Relaxed structures from a DFT study of MeOH adsorbed on bare C54-TiSi2(001)

They can include metastable forms and reference structures, such as a clean host or a free molecule. Learned potentials proposed many of the starting structures, and made any amorphous part.

A slab (64 Si and 32 Ti atoms), relaxed in optB88-vdW with the first 48 atoms held:
96
Lattice="12.6778 0 0 -1.7814 12.6219 0 0 0 23.2392" pbc="T T F"
Si 5.014 0.257 5.052
Ti 2.265 0.789 5.052
Si 12.195 1.321 5.052
Si 9.545 1.835 5.052
Ti 6.797 2.366 5.052
Si 4.05 2.899 5.052
Si 1.398 3.412 5.052
Ti 11.329 3.945 5.052
Si 8.581 4.476 5.052
Si 5.93 4.99 5.052
Ti 3.183 5.522 5.052
Si 0.434 6.054 5.052
Si 10.462 6.568 5.052
Ti 7.714 7.1 5.052
Si 4.966 7.632 5.052
Si 2.316 8.146 5.052
Ti -0.433 8.677 5.052
Si 9.498 9.21 5.052
Si 6.847 9.723 5.052
Ti 4.099 10.256 5.052
Si 1.351 10.787 5.052
Si -1.299 11.3 5.052
Ti 8.631 11.833 5.052
Si 5.883 12.365 5.052
Ti 0 0 7.201
Si 9.93 0.532 7.201
Si 7.279 1.046 7.201
Ti 4.532 1.578 7.201
Si 1.783 2.11 7.201
Si 11.811 2.623 7.201
Ti 9.063 3.156 7.201
Si 6.315 3.688 7.201
Si 3.665 4.201 7.201
Ti 0.916 4.733 7.201
Si 10.847 5.265 7.201
Si 8.196 5.779 7.201
Ti 5.448 6.311 7.201
Si 2.701 6.843 7.201
Si 0.049 7.357 7.201
Ti 9.98 7.889 7.201
Si 7.231 8.421 7.201
Si 4.581 8.934 7.201
Ti 1.834 9.466 7.201
Si -0.914 9.999 7.201
Si 9.113 10.512 7.201
Ti 6.364 11.045 7.201
Si 3.617 11.576 7.201
Si 0.966 12.089 7.201
Ti 6.322 0.007 9.336
Si 8.135 2.123 9.337
Ti 2.714 3.151 9.332
Si 10.018 4.168 9.344
Si 4.556 5.222 9.348
Ti -0.865 6.296 9.318
Si 9.042 6.866 9.341
Si 2.741 10.533 9.336
Si 10.081 11.503 9.329
Si 7.186 12.131 9.329
Si 3.553 0.595 9.36
Si 0.907 1.072 9.397
Ti 10.886 1.562 9.408
Si 5.467 2.564 9.355
Si -0.007 3.716 9.388
Ti 7.26 4.745 9.415
Si 1.883 5.722 9.384
Si 6.38 7.382 9.373
Ti 3.656 7.876 9.434
Si 0.936 8.392 9.357
Si 10.945 8.846 9.38
Si 5.434 10.07 9.437
Ti 8.174 9.479 9.469
Ti 0.021 11.043 9.458
Si 8.722 12.015 11.237
Ti 5.141 3.864 11.448
Ti 9.524 5.488 11.433
Ti 2.097 11.846 11.427
Ti 8.428 0.821 11.477
Si 3.211 1.886 11.546
Ti 0.544 2.496 11.532
Si 10.418 3.003 11.481
Si 7.896 3.326 11.475
Si 6.723 6.231 11.523
Si 4.15 6.281 11.514
Ti 1.473 7.049 11.472
Si 8.888 7.956 11.549
Ti 5.781 8.685 11.498
Si 0.629 9.512 11.508
Si 3.154 9.472 11.492
Ti 10.53 10.151 11.505
Si -0.902 12.524 11.523
Si 5.684 1.144 11.567
Si 2.426 4.328 11.617
Si -0.446 5.116 11.554
Si 11.429 7.502 11.575
Si 4.863 11.462 11.679
Si 7.913 9.969 12.24
